Relaxed structures from a DFT study of Se on As's site at the intrinsic stacking fault on (111) in AlAs (F-43m)

They can include metastable forms and reference structures, such as a clean host or a free molecule. Learned potentials proposed many of the starting structures, and made any amorphous part.

A guest at one site (Al96As95Se, charge +1), relaxed in r2SCAN:
192
Lattice="12.0466 -6.9551 0 0 13.9102 0 0 0 26.2534" pbc="T T T"
As 6.025 -3.479 2.445
As 10.04 -3.478 2.445
As 0 0 2.445
As 4.016 -0.001 2.445
As 8.032 0 2.443
As 2.008 3.477 2.445
As 6.022 3.476 2.445
As 10.039 3.477 2.445
As 0 6.957 2.445
As 4.016 6.955 2.443
As 8.032 6.954 2.445
As 2.009 10.433 2.445
Al 8.033 -4.638 3.259
Al 2.008 -1.159 3.257
Al 6.025 -1.16 3.257
Al 10.039 -1.159 3.257
Al 0.001 2.318 3.257
Al 4.014 2.317 3.259
Al 8.031 2.318 3.257
Al 2.008 5.797 3.257
Al 6.023 5.795 3.257
Al 10.039 5.796 3.257
Al 0.001 9.275 3.259
Al 4.017 9.273 3.257
As 8.033 -4.638 5.725
As 2.01 -1.16 5.724
As 6.025 -1.16 5.72
As 10.039 -1.158 5.72
As 0 2.32 5.724
As 4.015 2.317 5.725
As 8.03 2.317 5.72
As 2.009 5.797 5.72
As 6.022 5.795 5.72
As 10.038 5.795 5.724
As 0 9.274 5.725
As 4.017 9.272 5.72
Al 10.041 -5.797 6.53
Al 4.02 -2.321 6.531
Al 8.033 -2.318 6.534
Al 2.006 1.158 6.53
Al 6.024 1.157 6.534
Al 10.038 1.16 6.534
Al 0 4.641 6.531
Al 4.015 4.638 6.534
Al 8.028 4.634 6.531
Al 2.01 8.115 6.534
Al 6.024 8.112 6.534
Al 0.001 11.594 6.53
As 10.029 -5.791 9.009
As 4.021 -2.322 8.995
As 8.03 -2.317 8.997
As 2.018 1.165 9.009
As 6.025 1.159 8.997
As 10.038 1.157 8.997
As 0 4.643 8.995
As 4.017 4.638 8.997
As 8.026 4.633 8.995
As 2.009 8.113 8.997
As 6.022 8.114 8.997
As 0 11.58 9.009
Al 0 0 9.729
Al 6.028 -3.48 9.823
Al 10.041 -3.464 9.815
Al 4.027 -0.008 9.815
Al 8.031 0 9.823
Al 2.007 3.491 9.815
Al 6.02 3.475 9.823
Al 10.027 3.472 9.815
Al 8.02 6.947 9.815
Al 0 6.96 9.823
Al 4.016 6.955 9.823
Al 2.021 10.427 9.815
As 6.027 -3.48 12.291
As 10.05 -3.471 12.286
Se 0 0 12.293
As 4.016 -0.014 12.286
As 8.031 0 12.292
As 1.997 3.484 12.286
As 6.02 3.475 12.291
As 10.028 3.484 12.286
As 8.031 6.942 12.286
As 0 6.959 12.291
As 4.016 6.955 12.292
As 2.02 10.439 12.286
Al 4.027 -2.325 13.138
Al 8.028 -2.317 13.127
Al 6.026 1.161 13.127
Al 10.039 1.155 13.127
Al 0 4.649 13.137
Al 4.019 4.638 13.127
Al 8.02 4.63 13.137
Al 2.008 8.11 13.127
Al 6.021 8.116 13.127
Al 9.961 -5.751 13.151
Al 2.086 1.204 13.151
Al 0 11.501 13.151
As 10.043 -5.799 15.592
As 4.02 -2.321 15.594
As 8.032 -2.319 15.588
As 2.004 1.156 15.592
As 6.023 1.159 15.588
As 10.039 1.159 15.588
As 0 4.641 15.594
As 4.015 4.636 15.588
As 8.028 4.634 15.594
As 2.008 8.114 15.588
As 6.024 8.114 15.588
As 0 11.596 15.593
Al 6.028 -3.481 16.416
Al 10.04 -3.468 16.415
Al 0 0 16.422
Al 4.024 -0.005 16.415
Al 8.032 0 16.413
Al 2.008 3.487 16.415
Al 6.019 3.475 16.416
Al 10.031 3.473 16.415
Al 8.024 6.95 16.415
Al 0 6.96 16.416
Al 4.016 6.955 16.413
Al 2.017 10.428 16.415
As 6.023 -3.478 18.868
As 10.038 -3.48 18.866
As 0 0 18.869
As 4.015 0.001 18.866
As 8.031 0 18.866
As 2.009 3.476 18.866
As 6.024 3.477 18.868
As 10.041 3.477 18.866
As 0 6.954 18.868
As 4.016 6.955 18.866
As 8.032 6.956 18.866
As 2.006 10.432 18.866
Al 8.03 -4.636 19.69
Al 2.011 -1.161 19.689
Al 6.024 -1.159 19.688
Al 10.039 -1.159 19.688
Al 0 2.321 19.689
Al 4.017 2.319 19.69
Al 8.032 2.317 19.688
Al 2.009 5.796 19.688
Al 6.023 5.796 19.688
Al 10.037 5.794 19.689
Al 0.001 9.272 19.69
Al 4.016 9.273 19.688
As 8.032 -4.637 22.144
As 2.008 -1.159 22.144
As 6.023 -1.159 22.143
As 10.039 -1.16 22.143
As 0 2.318 22.144
As 4.016 2.318 22.144
As 8.032 2.318 22.143
As 2.008 5.795 22.143
As 6.024 5.796 22.143
As 10.04 5.796 22.144
As 0 9.273 22.144
As 4.015 9.273 22.143
Al 10.039 -5.796 22.963
Al 4.016 -2.319 22.963
Al 8.031 -2.318 22.962
Al 2.009 1.159 22.963
Al 6.024 1.159 22.962
Al 10.039 1.158 22.962
Al 0.001 4.637 22.963
Al 4.016 4.637 22.962
Al 8.031 4.636 22.963
Al 2.008 8.114 22.962
Al 6.023 8.114 22.962
Al 0.001 11.591 22.963
As 10.039 -5.796 25.421
As 4.016 -2.319 25.421
As 8.032 -2.319 25.42
As 2.008 1.159 25.421
As 6.024 1.159 25.42
As 10.039 1.159 25.42
As 0.001 4.637 25.421
As 4.016 4.636 25.42
As 8.031 4.636 25.421
As 2.008 8.114 25.42
As 6.024 8.114 25.42
As 0.001 11.592 25.421
Al 6.025 -3.478 26.237
Al 10.04 -3.478 26.237
Al 0.001 0 26.237
Al 4.016 0 26.237
Al 8.032 0 26.236
Al 2.008 3.477 26.237
Al 6.023 3.477 26.237
Al 10.039 3.477 26.237
Al 0.001 6.956 26.237
Al 4.016 6.955 26.236
Al 8.032 6.955 26.237
Al 2.008 10.432 26.237

A guest at one site (Al96As95Se, charge +1), relaxed in r2SCAN:
192
Lattice="12.0466 -6.9551 0 0 13.9102 0 0 0 26.2534" pbc="T T T"
As 6.024 -3.477 2.446
As 10.039 -3.478 2.445
As 0 0 2.445
As 4.016 0 2.445
As 8.031 0 2.446
As 2.008 3.477 2.445
As 6.024 3.478 2.445
As 10.039 3.478 2.446
As 0 6.955 2.446
As 4.016 6.955 2.446
As 8.031 6.955 2.446
As 2.008 10.433 2.445
Al 8.032 -4.637 3.262
Al 2.008 -1.159 3.261
Al 6.023 -1.159 3.262
Al 10.04 -1.159 3.262
Al 0 2.318 3.261
Al 4.016 2.318 3.261
Al 8.031 2.318 3.262
Al 2.008 5.796 3.262
Al 6.023 5.796 3.262
Al 10.039 5.796 3.262
Al 0 9.274 3.262
Al 4.016 9.274 3.262
As 8.032 -4.637 5.723
As 2.008 -1.159 5.724
As 6.024 -1.159 5.723
As 10.04 -1.16 5.723
As 0 2.318 5.724
As 4.016 2.318 5.723
As 8.031 2.318 5.723
As 2.008 5.796 5.723
As 6.023 5.796 5.723
As 10.039 5.796 5.723
As 0 9.274 5.723
As 4.016 9.274 5.723
Al 10.04 -5.797 6.537
Al 4.016 -2.318 6.537
Al 8.032 -2.319 6.535
Al 2.008 1.159 6.535
Al 6.023 1.158 6.537
Al 10.039 1.159 6.536
Al 0.001 4.637 6.537
Al 4.015 4.637 6.537
Al 8.031 4.637 6.535
Al 2.008 8.115 6.535
Al 6.024 8.114 6.536
Al 0 11.593 6.537
As 10.039 -5.796 9.001
As 4.016 -2.318 9.001
As 8.031 -2.318 8.998
As 2.008 1.159 9.002
As 6.023 1.159 9.002
As 10.039 1.159 8.998
As 0 4.637 9.001
As 4.015 4.637 9.002
As 8.032 4.637 8.998
As 2.008 8.113 8.998
As 6.024 8.114 8.998
As 0 11.592 9.001
Al 6.025 -3.478 9.818
Al 10.037 -3.477 9.816
Al 0 0 9.815
Al 4.016 0 9.816
Al 8.033 -0.001 9.818
Al 2.008 3.478 9.816
Al 6.025 3.479 9.816
Al 10.038 3.477 9.818
Al 0 6.957 9.818
Al 4.016 6.956 9.818
Al 8.03 6.955 9.818
Al 2.008 10.431 9.816
As 6.025 -3.479 12.289
As 10.034 -3.475 12.288
As 4.026 -0.006 12.302
As 8.033 -0.001 12.289
As 2.008 3.49 12.302
As 6.029 3.48 12.288
As 10.038 3.476 12.29
As 12.036 6.949 12.301
As 0 6.957 12.289
As 4.016 6.957 12.289
As 8.03 6.954 12.29
As 2.008 10.427 12.288
Al 2.008 1.159 13.017
Al 10.028 -5.788 13.107
Al 8.027 -2.316 13.115
Al 12.034 -2.313 13.107
Al 6.035 1.167 13.107
Al 10.039 1.159 13.114
Al 4.028 4.643 13.107
Al 8.035 4.639 13.115
Al 2.008 8.11 13.115
Al 6.023 8.114 13.114
Al 0.001 11.578 13.107
Al 4.014 11.578 13.107
As 10.039 -5.782 15.577
As 8.028 -2.317 15.583
As 12.035 -2.324 15.578
Se 2.008 1.159 15.583
As 6.024 1.172 15.578
As 10.039 1.159 15.582
As 4.028 4.631 15.578
As 8.035 4.639 15.583
As 2.008 8.11 15.583
As 6.023 8.114 15.582
As 0.012 11.585 15.577
As 4.005 11.585 15.578
Al 6.027 -3.48 16.412
Al 10.028 -3.471 16.422
Al 4.094 -0.045 16.436
Al 8.035 -0.002 16.412
Al 6.035 3.484 16.422
Al 10.036 3.476 16.412
Al 2.008 3.568 16.436
Al 11.968 6.91 16.436
Al 0 6.959 16.412
Al 4.016 6.959 16.412
Al 8.028 6.954 16.412
Al 2.008 10.42 16.422
As 10.032 -3.474 18.871
As 0.01 0.006 18.87
As 4.006 0.006 18.87
As 8.03 0.003 18.865
As 12.045 -0.003 18.865
As 2.008 3.466 18.87
As 6.03 3.481 18.871
As 10.043 3.477 18.865
As 4.018 6.952 18.865
As 8.033 6.958 18.865
As 2.008 10.425 18.871
As 6.02 10.432 18.865
Al 12.034 -4.629 19.695
Al 6.029 -1.162 19.688
Al 10.036 -1.155 19.694
Al 4.029 2.326 19.695
Al 8.036 2.319 19.694
Al 12.045 2.314 19.694
Al 2.008 5.802 19.688
Al 6.027 5.8 19.694
Al 10.034 5.793 19.688
Al 4.018 9.269 19.694
Al 8.027 9.274 19.694
Al 2.008 12.736 19.695
As 8.03 -4.636 22.146
As 2.008 -1.159 22.145
As 6.02 -1.157 22.141
As 10.037 -1.158 22.146
As 0 2.318 22.145
As 4.016 2.319 22.146
As 8.033 2.319 22.146
As 2.008 5.792 22.141
As 6.025 5.797 22.146
As 10.042 5.798 22.141
As 0 9.272 22.146
As 4.016 9.272 22.146
Al 10.037 -5.795 22.967
Al 8.029 -2.317 22.965
Al 12.045 -2.317 22.967
Al 2.008 1.159 22.967
Al 6.026 1.16 22.967
Al 10.039 1.159 22.97
Al 4.017 4.638 22.967
Al 8.033 4.638 22.966
Al 2.008 8.112 22.965
Al 6.024 8.114 22.97
Al 0 11.59 22.967
Al 4.016 11.59 22.967
As 10.039 -5.796 25.422
As 4.016 -2.318 25.422
As 8.03 -2.318 25.421
As 2.008 1.159 25.421
As 6.023 1.159 25.422
As 10.039 1.159 25.424
As 0 4.637 25.422
As 4.016 4.637 25.422
As 8.033 4.638 25.421
As 2.008 8.113 25.421
As 6.024 8.114 25.424
As 0 11.592 25.421
Al 6.023 -3.477 26.241
Al 10.038 -3.477 26.24
Al 0 0 26.241
Al 4.016 0 26.24
Al 8.031 0 26.241
Al 2.008 3.478 26.241
Al 6.024 3.478 26.24
Al 10.039 3.478 26.241
Al 0 6.955 26.241
Al 4.016 6.955 26.241
Al 8.032 6.955 26.242
Al 2.008 10.432 26.24

A guest at one site (Al96As95Se, charge +1), relaxed in r2SCAN:
192
Lattice="12.0466 -6.9551 0 0 13.9102 0 0 0 26.2534" pbc="T T T"
As 12.045 -6.956 2.444
As 6.025 -3.479 2.442
As 10.04 -3.478 2.447
As 4.017 -0.001 2.444
As 8.033 0 2.442
As 2.008 3.479 2.444
As 6.022 3.477 2.447
As 10.038 3.477 2.442
As 0 6.957 2.442
As 4.016 6.957 2.442
As 8.03 6.955 2.442
As 2.008 10.434 2.447
Al 2.008 -1.157 3.251
Al 6.027 -1.161 3.252
Al 10.041 -1.158 3.256
Al 0.002 2.317 3.251
Al 4.014 2.317 3.251
Al 8.031 2.317 3.256
Al 12.045 2.32 3.256
Al 2.008 5.8 3.252
Al 6.022 5.797 3.256
Al 10.035 5.794 3.252
Al 4.017 9.275 3.256
Al 8.031 9.272 3.256
As 8.03 -4.637 5.721
As 12.037 -4.631 5.73
As 6.03 -1.163 5.717
As 10.039 -1.158 5.721
As 4.025 2.324 5.73
As 8.032 2.318 5.721
As 2.008 5.804 5.717
As 6.023 5.797 5.721
As 10.033 5.792 5.717
As -0.001 9.273 5.721
As 4.017 9.273 5.721
As 2.008 12.74 5.73
Al 2.008 1.159 6.445
Al 4.029 -2.322 6.531
Al 8.037 -2.321 6.539
Al 6.034 1.15 6.531
Al 10.039 1.159 6.54
Al 8.026 4.634 6.539
Al 12.033 4.633 6.531
Al 0.004 4.651 6.531
Al 4.012 4.651 6.531
Al 2.008 8.121 6.539
Al 6.024 8.115 6.54
Al 10.029 8.105 6.531
As 10.039 -5.785 8.993
As 8.029 -2.317 8.999
As 12.037 -2.323 8.993
Se 2.008 1.159 9.002
As 6.024 1.17 8.993
As 10.039 1.159 9
As 4.025 4.632 8.993
As 8.033 4.638 8.999
As 2.008 8.112 8.999
As 6.024 8.114 9
As 0.009 11.586 8.993
As 4.007 11.586 8.993
Al 6.028 -3.479 9.836
Al 10.029 -3.472 9.843
Al 8.035 -0.003 9.836
Al 6.033 3.483 9.843
Al 10.035 3.476 9.836
Al 0.001 6.96 9.836
Al 4.015 6.96 9.836
Al 8.028 6.952 9.836
Al 2.008 10.422 9.843
Al 4.094 -0.045 9.862
Al 2.008 3.568 9.862
Al 11.969 6.91 9.862
As 6.023 -3.477 12.296
As 10.036 -3.476 12.3
As 0.004 0.003 12.302
As 4.011 0.003 12.302
As 8.031 0 12.296
As 2.008 3.473 12.302
As 6.027 3.479 12.3
As 10.039 3.478 12.296
As 0 6.955 12.296
As 4.016 6.955 12.296
As 8.031 6.955 12.296
As 2.008 10.429 12.3
Al 10.031 -5.791 13.13
Al 8.027 -2.316 13.131
Al 12.038 -2.314 13.13
Al 2.008 1.159 13.138
Al 6.032 1.164 13.13
Al 10.039 1.159 13.128
Al 4.024 4.641 13.13
Al 8.035 4.639 13.131
Al 2.008 8.11 13.131
Al 6.023 8.114 13.128
Al 0.001 11.582 13.13
Al 4.015 11.582 13.13
As 10.04 -5.797 15.589
As 4.016 -2.317 15.589
As 8.031 -2.318 15.59
As 2.008 1.159 15.592
As 6.023 1.159 15.589
As 10.039 1.159 15.589
As 0.001 4.637 15.589
As 4.015 4.637 15.589
As 8.031 4.637 15.59
As 2.008 8.115 15.59
As 6.024 8.114 15.589
As 0 11.593 15.589
Al 6.024 -3.478 16.411
Al 10.039 -3.477 16.41
Al 4.018 -0.001 16.413
Al 8.032 0 16.411
Al 2.008 3.48 16.413
Al 6.023 3.478 16.41
Al 10.038 3.477 16.411
Al 0 6.956 16.411
Al 4.016 6.956 16.411
Al 8.031 6.955 16.411
Al 12.045 6.954 16.413
Al 2.008 10.433 16.41
As 6.023 -3.477 18.866
As 10.039 -3.478 18.865
As 0 0 18.866
As 4.016 0 18.866
As 8.031 0 18.866
As 2.008 3.478 18.866
As 6.023 3.478 18.865
As 10.039 3.478 18.866
As 0 6.955 18.866
As 4.016 6.955 18.866
As 8.032 6.956 18.865
As 2.008 10.433 18.865
Al 8.031 -4.636 19.684
Al 2.008 -1.16 19.685
Al 6.024 -1.159 19.685
Al 10.039 -1.159 19.684
Al 0 2.319 19.685
Al 4.016 2.319 19.685
Al 8.031 2.319 19.684
Al 2.008 5.797 19.685
Al 6.024 5.796 19.684
Al 10.039 5.796 19.685
Al 0 9.273 19.684
Al 4.016 9.273 19.684
As 8.032 -4.637 22.142
As 2.008 -1.159 22.143
As 6.024 -1.159 22.143
As 10.039 -1.159 22.142
As 0 2.319 22.143
As 4.016 2.319 22.143
As 8.031 2.319 22.142
As 2.008 5.796 22.143
As 6.023 5.796 22.142
As 10.039 5.796 22.143
As 0 9.274 22.142
As 4.016 9.274 22.142
Al 10.039 -5.796 22.959
Al 4.016 -2.318 22.959
Al 8.032 -2.319 22.959
Al 2.008 1.159 22.958
Al 6.024 1.159 22.959
Al 10.039 1.159 22.957
Al 0 4.637 22.959
Al 4.016 4.637 22.959
Al 8.031 4.636 22.959
Al 2.008 8.115 22.959
Al 6.024 8.114 22.957
Al 0 11.592 22.959
As 10.039 -5.796 25.42
As 4.016 -2.318 25.42
As 8.033 -2.319 25.42
As 2.008 1.159 25.419
As 6.024 1.159 25.42
As 10.039 1.159 25.418
As 0 4.637 25.42
As 4.016 4.637 25.42
As 8.03 4.636 25.42
As 2.008 8.116 25.42
As 6.023 8.114 25.418
As 0 11.592 25.42
Al 6.024 -3.478 26.232
Al 10.041 -3.478 26.235
Al 0 0 26.232
Al 4.016 0 26.232
Al 8.032 0 26.232
Al 2.008 3.478 26.232
Al 6.022 3.477 26.235
Al 10.038 3.477 26.232
Al 0 6.956 26.232
Al 4.016 6.956 26.232
Al 8.03 6.955 26.232
Al 2.008 10.435 26.235

A guest at one site (Al96As95Se, charge +1), relaxed in r2SCAN:
192
Lattice="12.0466 -6.9551 0 0 13.9102 0 0 0 26.2534" pbc="T T T"
As 6.022 -3.475 2.443
As 10.029 -3.482 2.437
Se 0 0.001 2.447
As 4.016 0.011 2.437
As 8.031 0.001 2.443
As 2.018 3.473 2.437
As 6.025 3.48 2.443
As 10.048 3.473 2.437
As 0 6.953 2.442
As 4.015 6.956 2.443
As 8.031 6.967 2.437
As 1.999 10.428 2.437
Al 8.022 -4.63 3.281
Al 2.086 -1.203 3.3
Al 6.028 -1.161 3.273
Al 10.039 -1.153 3.273
Al 4.025 2.325 3.28
Al 8.027 2.318 3.273
Al 0 2.41 3.301
Al 2.007 5.802 3.273
Al 6.019 5.795 3.273
Al 9.961 5.752 3.301
Al 0 9.263 3.28
Al 4.02 9.273 3.273
As 8.025 -4.632 5.731
As 1.998 -1.153 5.734
As 6.022 -1.155 5.726
As 10.037 -1.161 5.726
As 0 2.308 5.734
As 4.022 2.323 5.73
As 8.034 2.319 5.726
As 2.01 5.794 5.726
As 6.025 5.8 5.726
As 10.049 5.803 5.734
As 0 9.268 5.73
As 4.013 9.274 5.726
Al 10.026 -5.787 6.558
Al 4.021 -2.32 6.55
Al 8.029 -2.314 6.554
Al 2.021 1.168 6.558
Al 6.028 1.161 6.554
Al 10.037 1.157 6.554
Al 0 4.644 6.55
Al 4.018 4.641 6.554
Al 8.026 4.635 6.55
Al 2.01 8.112 6.554
Al 6.019 8.116 6.554
Al 0 11.578 6.558
As 10.039 -5.795 9.007
As 4.012 -2.315 9.002
As 8.03 -2.316 9.006
As 2.008 1.161 9.007
As 6.025 1.161 9.006
As 10.039 1.159 9.006
As 0 4.635 9.002
As 4.017 4.639 9.006
As 8.034 4.64 9.002
As 2.008 8.114 9.006
As 6.022 8.116 9.006
As 0 11.593 9.007
Al 6.022 -3.475 9.832
Al 10.037 -3.475 9.834
Al 0 0.001 9.834
Al 4.018 0.002 9.834
Al 8.031 0.001 9.835
Al 2.009 3.481 9.834
Al 6.025 3.48 9.832
Al 10.038 3.477 9.834
Al 0 6.955 9.832
Al 4.015 6.956 9.835
Al 8.029 6.957 9.834
Al 2.008 10.432 9.834
As 6.022 -3.476 12.294
As 10.039 -3.477 12.296
As 0 0.001 12.296
As 4.015 0.001 12.296
As 8.031 0.001 12.297
As 2.008 3.479 12.296
As 6.024 3.479 12.295
As 10.039 3.479 12.296
As 0 6.955 12.294
As 4.015 6.956 12.297
As 8.031 6.956 12.296
As 2.007 10.434 12.296
Al 10.038 -5.795 13.121
Al 4.015 -2.317 13.122
Al 8.03 -2.318 13.12
Al 2.008 1.16 13.121
Al 6.023 1.161 13.12
Al 10.039 1.16 13.12
Al 0 4.637 13.122
Al 4.016 4.637 13.12
Al 8.031 4.638 13.122
Al 2.007 8.115 13.12
Al 6.023 8.116 13.12
Al 0 11.593 13.121
As 10.039 -5.795 15.586
As 4.016 -2.318 15.587
As 8.031 -2.318 15.586
As 2.008 1.16 15.586
As 6.023 1.16 15.586
As 10.039 1.16 15.586
As 0 4.638 15.587
As 4.015 4.637 15.586
As 8.031 4.637 15.587
As 2.007 8.116 15.586
As 6.024 8.115 15.586
As 0 11.593 15.586
Al 6.024 -3.477 16.402
Al 10.039 -3.477 16.402
Al 0 0.001 16.402
Al 4.015 0.001 16.402
Al 8.031 0.001 16.4
Al 2.008 3.478 16.402
Al 6.022 3.478 16.402
Al 10.039 3.478 16.402
Al 0 6.957 16.402
Al 4.016 6.956 16.4
Al 8.031 6.956 16.402
Al 2.008 10.434 16.402
As 6.025 -3.478 18.863
As 10.039 -3.477 18.863
As 0 0.001 18.862
As 4.016 0 18.863
As 8.031 0.001 18.86
As 2.007 3.479 18.863
As 6.022 3.477 18.863
As 10.038 3.478 18.863
As 0 6.958 18.863
As 4.016 6.956 18.86
As 8.031 6.955 18.863
As 2.008 10.433 18.863
Al 8.033 -4.637 19.677
Al 2.008 -1.159 19.675
Al 6.024 -1.159 19.675
Al 10.039 -1.157 19.674
Al 0 2.319 19.675
Al 4.014 2.318 19.677
Al 8.03 2.318 19.674
Al 2.008 5.798 19.674
Al 6.022 5.796 19.674
Al 10.039 5.797 19.675
Al 0 9.276 19.677
Al 4.017 9.274 19.674
As 8.032 -4.637 22.143
As 2.009 -1.159 22.14
As 6.025 -1.159 22.138
As 10.039 -1.157 22.138
As 0 2.321 22.14
As 4.014 2.318 22.143
As 8.03 2.318 22.138
As 2.008 5.798 22.138
As 6.022 5.796 22.138
As 10.038 5.796 22.14
As 0 9.276 22.143
As 4.017 9.273 22.138
Al 10.041 -5.796 22.948
Al 4.019 -2.32 22.948
Al 2.006 1.159 22.948
Al 0 4.642 22.948
Al 8.028 4.635 22.948
Al 0 11.595 22.948
Al 8.033 -2.317 22.952
Al 6.023 1.158 22.952
Al 10.037 1.161 22.952
Al 4.014 4.639 22.952
Al 2.01 8.116 22.952
Al 6.023 8.113 22.952
As 10.03 -5.79 25.426
As 4.022 -2.321 25.413
As 8.031 -2.317 25.417
As 2.017 1.165 25.426
As 6.024 1.159 25.417
As 10.038 1.159 25.417
As 0 4.645 25.413
As 4.016 4.639 25.417
As 8.025 4.634 25.413
As 2.009 8.114 25.416
As 6.023 8.115 25.417
As 0 11.582 25.426
Al 0 0.001 26.142
Al 6.029 -3.48 26.235
Al 10.043 -3.463 26.227
Al 4.026 -0.009 26.227
Al 8.031 0.001 26.235
Al 2.004 3.492 26.227
Al 6.018 3.475 26.235
Al 10.026 3.474 26.227
Al 8.022 6.946 26.227
Al 0 6.962 26.235
Al 4.016 6.956 26.235
Al 2.021 10.429 26.227

A guest at one site (Al96As95Se, charge +1), relaxed in r2SCAN:
192
Lattice="12.0466 -6.9551 0 0 13.9102 0 0 0 26.2534" pbc="T T T"
Al 10.029 -3.472 0.002
Al 4.093 -0.044 0.021
Al 6.033 3.484 0.002
Al 2.008 3.569 0.022
Al 11.968 6.91 0.022
Al 2.008 10.422 0.002
As 8.03 0.003 2.448
As 12.045 -0.002 2.448
As 10.042 3.478 2.448
As 4.017 6.953 2.448
As 8.033 6.959 2.448
As 6.02 10.433 2.448
As 10.033 -3.474 2.452
As 0.01 0.006 2.455
As 4.006 0.006 2.455
As 2.008 3.467 2.455
As 6.03 3.482 2.452
As 2.008 10.426 2.452
Al 12.033 -4.629 3.279
Al 6.029 -1.162 3.272
Al 10.037 -1.155 3.276
Al 4.029 2.326 3.279
Al 8.036 2.319 3.276
Al 12.045 2.315 3.276
Al 2.008 5.803 3.272
Al 6.026 5.8 3.276
Al 10.034 5.793 3.272
Al 4.018 9.27 3.276
Al 8.027 9.274 3.276
Al 2.008 12.736 3.279
As 8.03 -4.635 5.728
As 2.008 -1.159 5.729
As 6.02 -1.157 5.725
As 10.038 -1.158 5.728
As 0 2.319 5.729
As 4.016 2.319 5.729
As 8.033 2.32 5.728
As 2.008 5.793 5.725
As 6.025 5.797 5.728
As 10.042 5.798 5.724
As 0 9.272 5.728
As 4.016 9.272 5.728
Al 10.037 -5.795 6.549
Al 4.016 -2.32 6.549
Al 8.03 -2.317 6.548
Al 12.045 -2.316 6.549
Al 2.008 1.16 6.549
Al 6.026 1.16 6.549
Al 4.017 4.639 6.549
Al 8.033 4.638 6.548
Al 2.008 8.113 6.548
Al 0 11.59 6.549
Al 10.039 1.16 6.551
Al 6.023 8.115 6.551
As 10.039 -5.795 9.003
As 4.016 -2.318 9.003
As 8.03 -2.317 9.002
As 2.008 1.16 9.003
As 6.023 1.16 9.003
As 10.039 1.16 9.005
As 0 4.637 9.003
As 4.016 4.637 9.003
As 8.032 4.638 9.003
As 2.008 8.113 9.003
As 6.023 8.115 9.005
As 0 11.592 9.003
Al 6.023 -3.477 9.83
Al 10.038 -3.477 9.828
Al 0 0 9.829
Al 4.016 0.001 9.829
Al 8.031 0.001 9.83
Al 2.008 3.478 9.829
Al 6.024 3.479 9.828
Al 10.039 3.478 9.83
Al 0 6.955 9.83
Al 4.016 6.955 9.83
Al 8.032 6.956 9.83
Al 2.008 10.432 9.828
As 6.023 -3.477 12.295
As 10.039 -3.477 12.293
As 0 0 12.294
As 4.016 0.001 12.294
As 8.031 0 12.295
As 2.008 3.478 12.294
As 6.023 3.478 12.293
As 10.039 3.478 12.295
As 0.001 6.955 12.295
As 4.015 6.955 12.295
As 8.032 6.955 12.295
As 2.008 10.433 12.293
Al 10.039 -5.795 13.116
Al 4.015 -2.318 13.116
Al 8.032 -2.318 13.117
Al 2.008 1.16 13.116
Al 6.023 1.16 13.116
Al 10.039 1.16 13.115
Al 0 4.637 13.116
Al 4.016 4.637 13.116
Al 8.031 4.637 13.117
Al 2.008 8.115 13.117
Al 6.023 8.115 13.115
Al 0 11.592 13.116
As 10.039 -5.796 15.585
As 4.016 -2.318 15.585
As 8.033 -2.319 15.586
As 2.008 1.16 15.585
As 6.024 1.159 15.585
As 10.039 1.16 15.583
As 0.001 4.638 15.585
As 4.016 4.638 15.585
As 8.03 4.636 15.586
As 2.008 8.117 15.586
As 6.024 8.115 15.583
As 0 11.592 15.585
Al 6.024 -3.477 16.397
Al 10.041 -3.478 16.399
Al 0 0.001 16.396
Al 4.016 0.001 16.396
Al 8.032 0 16.396
Al 2.008 3.478 16.396
Al 6.022 3.477 16.399
Al 10.038 3.478 16.396
Al 0 6.957 16.396
Al 4.016 6.957 16.396
Al 8.03 6.955 16.396
Al 2.008 10.435 16.399
As 12.045 -6.955 18.862
As 6.025 -3.478 18.859
As 10.04 -3.478 18.864
As 4.017 0 18.862
As 8.033 0 18.859
As 2.008 3.48 18.862
As 6.022 3.477 18.864
As 10.038 3.477 18.859
As 0 6.957 18.859
As 4.016 6.957 18.859
As 8.03 6.955 18.859
As 2.008 10.435 18.864
Al 8.031 -4.638 19.673
Al 2.008 -1.156 19.669
Al 6.027 -1.161 19.67
Al 10.041 -1.158 19.673
Al 0.002 2.318 19.669
Al 4.014 2.318 19.669
Al 8.031 2.317 19.673
Al 12.045 2.32 19.673
Al 2.008 5.8 19.669
Al 6.022 5.797 19.673
Al 10.036 5.794 19.669
Al 4.017 9.275 19.673
As 8.03 -4.637 22.138
As 12.038 -4.631 22.147
As 6.03 -1.162 22.135
As 10.039 -1.158 22.138
As 4.025 2.324 22.147
As 8.032 2.318 22.138
As 2.008 5.804 22.134
As 6.024 5.798 22.138
As 10.033 5.793 22.134
As -0.001 9.273 22.138
As 4.017 9.274 22.138
As 2.008 12.741 22.147
Al 4.029 -2.322 22.949
Al 2.008 1.16 22.863
Al 6.033 1.15 22.949
Al 12.034 4.633 22.948
Al 0.004 4.651 22.949
Al 4.012 4.651 22.949
Al 10.029 8.105 22.948
Al 8.036 -2.321 22.957
Al 10.039 1.16 22.957
Al 8.026 4.634 22.957
Al 2.008 8.121 22.957
Al 6.023 8.115 22.957
As 10.039 -5.785 25.412
As 8.029 -2.317 25.417
As 12.037 -2.323 25.412
Se 2.008 1.16 25.421
As 6.024 1.17 25.412
As 10.039 1.16 25.418
As 4.025 4.632 25.412
As 8.033 4.639 25.417
As 2.008 8.112 25.417
As 6.023 8.115 25.418
As 0.009 11.586 25.412
As 4.007 11.586 25.412
Al 6.028 -3.479 26.248
Al 8.035 -0.002 26.248
Al 10.035 3.476 26.248
Al 0 6.96 26.248
Al 4.015 6.96 26.248
Al 8.027 6.953 26.248
